Relaxed structures: P-3m1 Pr2O3(0001) on P63/mmc MoSe2(0001)

3 cells of Pr2O3(0001) on 4 of MoSe2(0001), with [01-10] along [11-20]; the film is strained by −1.5% and −1.5% in the plane and +2.2% along its normal. The learned potential PET-MAD placed the film on the substrate, for up to three pairs of terminations. DFT then relaxed up to 6 Å on each side of the interface, with the rest of the substrate held and the rest of the film rigid, and the same atoms of each slab alone.

The interface (16 Mo, 27 O, 18 Pr and 32 Se atoms), relaxed in r2SCAN+rVV10:
93
Lattice="6.6199 0 0 -3.31 5.733 0 0 0 56" pbc="T T F"
Se 1.66 0.955 6.542
Se 4.97 0.955 6.542
Se 0.005 3.822 6.542
Se 3.315 3.822 6.542
Mo 0.003 1.91 8.196
Mo 3.313 1.91 8.196
Mo -1.652 4.777 8.196
Mo 1.658 4.777 8.196
Se 1.657 0.954 9.845
Se 4.967 0.954 9.845
Se 0.002 3.821 9.845
Se 3.312 3.821 9.845
Se 0 1.911 13.13
Se 3.31 1.911 13.13
Se -1.655 4.777 13.13
Se 1.655 4.777 13.13
Mo 1.655 0.956 14.789
Mo 4.965 0.956 14.789
Mo 0 3.822 14.789
Mo 3.31 3.822 14.789
Se 0 1.911 16.448
Se 3.31 1.911 16.448
Se -1.655 4.777 16.448
Se 1.655 4.777 16.448
Se 1.655 0.956 19.693
Se 4.965 0.956 19.693
Se 0 3.822 19.693
Se 3.31 3.822 19.693
Mo 0 1.911 21.352
Mo 3.31 1.911 21.352
Mo -1.655 4.777 21.352
Mo 1.655 4.777 21.352
Se 1.655 0.956 23.011
Se 4.965 0.956 23.011
Se 0 3.822 23.011
Se 3.31 3.822 23.011
Se -0.022 1.893 26.237
Se 3.295 1.89 26.238
Se -1.666 4.763 26.239
Se 1.647 4.751 26.238
Mo 1.636 0.942 27.893
Mo 4.945 0.928 27.893
Mo -0.013 3.805 27.894
Mo 3.305 3.799 27.896
Se -0.031 1.894 29.539
Se 3.292 1.889 29.555
Se 1.654 4.741 29.55
Se -1.664 4.771 29.553
O 3.954 3.609 32.496
O 0.644 5.536 32.498
O 0.657 1.704 32.565
Pr 5.05 1.707 33.192
Pr 1.758 3.63 33.181
Pr -1.554 5.513 33.174
O 2.881 1.708 34.727
O -0.468 3.633 34.721
O 2.84 5.506 34.721
Pr 0.649 1.704 36.234
Pr 3.957 3.615 36.242
Pr 0.647 5.527 36.241
O 5.067 1.704 36.921
O 1.747 3.611 36.922
O -1.562 5.53 36.921
O 0.647 1.704 38.682
O 3.957 3.615 38.682
O 0.647 5.526 38.682
Pr 5.061 1.703 39.359
Pr 1.751 3.614 39.359
Pr -1.559 5.525 39.359
O 2.854 1.703 40.886
O -0.456 3.614 40.886
O 2.854 5.525 40.886
Pr 0.649 1.703 42.414
Pr 3.959 3.614 42.414
Pr 0.649 5.526 42.414
O 5.062 1.703 43.091
O 1.752 3.614 43.091
O -1.558 5.525 43.091
O 0.648 1.705 44.878
O 3.958 3.616 44.878
O 0.648 5.527 44.878
Pr 5.058 1.703 45.587
Pr 1.748 3.614 45.587
Pr -1.562 5.525 45.587
O 2.858 1.71 47.131
O -0.452 3.622 47.131
O 2.858 5.532 47.131
Pr 0.648 1.704 48.705
Pr 3.958 3.615 48.705
Pr 0.648 5.526 48.705
O 5.062 1.704 49.401
O 1.752 3.615 49.401
O -1.558 5.526 49.401

The strained slab of P-3m1 Pr2O3(0001) alone (27 O and 18 Pr atoms), relaxed in r2SCAN+rVV10:
45
Lattice="6.6199 0 0 -3.31 5.733 0 0 0 30.24" pbc="T T F"
O 0.64 1.695 6.719
O 3.95 3.606 6.719
O 0.64 5.517 6.719
Pr 5.053 1.695 7.402
Pr 1.743 3.606 7.402
Pr -1.567 5.517 7.402
O 2.847 1.695 8.947
O -0.463 3.606 8.947
O 2.847 5.517 8.947
Pr 0.64 1.695 10.468
Pr 3.95 3.606 10.468
Pr 0.64 5.517 10.468
O 5.053 1.695 11.153
O 1.743 3.606 11.153
O -1.567 5.517 11.153
O 0.639 1.695 12.915
O 3.949 3.606 12.915
O 0.639 5.517 12.915
Pr 5.053 1.694 13.592
Pr 1.744 3.605 13.592
Pr -1.567 5.516 13.592
O 2.847 1.694 15.119
O -0.463 3.605 15.119
O 2.847 5.516 15.119
Pr 0.641 1.694 16.647
Pr 3.951 3.605 16.647
Pr 0.641 5.516 16.647
O 5.055 1.694 17.324
O 1.745 3.605 17.324
O -1.565 5.516 17.324
O 0.641 1.696 19.111
O 3.951 3.607 19.111
O 0.641 5.518 19.111
Pr 5.051 1.694 19.819
Pr 1.741 3.604 19.819
Pr -1.569 5.516 19.819
O 2.85 1.701 21.364
O -0.46 3.612 21.364
O 2.85 5.523 21.364
Pr 0.64 1.694 22.937
Pr 3.95 3.605 22.937
Pr 0.64 5.516 22.937
O 5.054 1.695 23.634
O 1.744 3.606 23.634
O -1.565 5.517 23.634
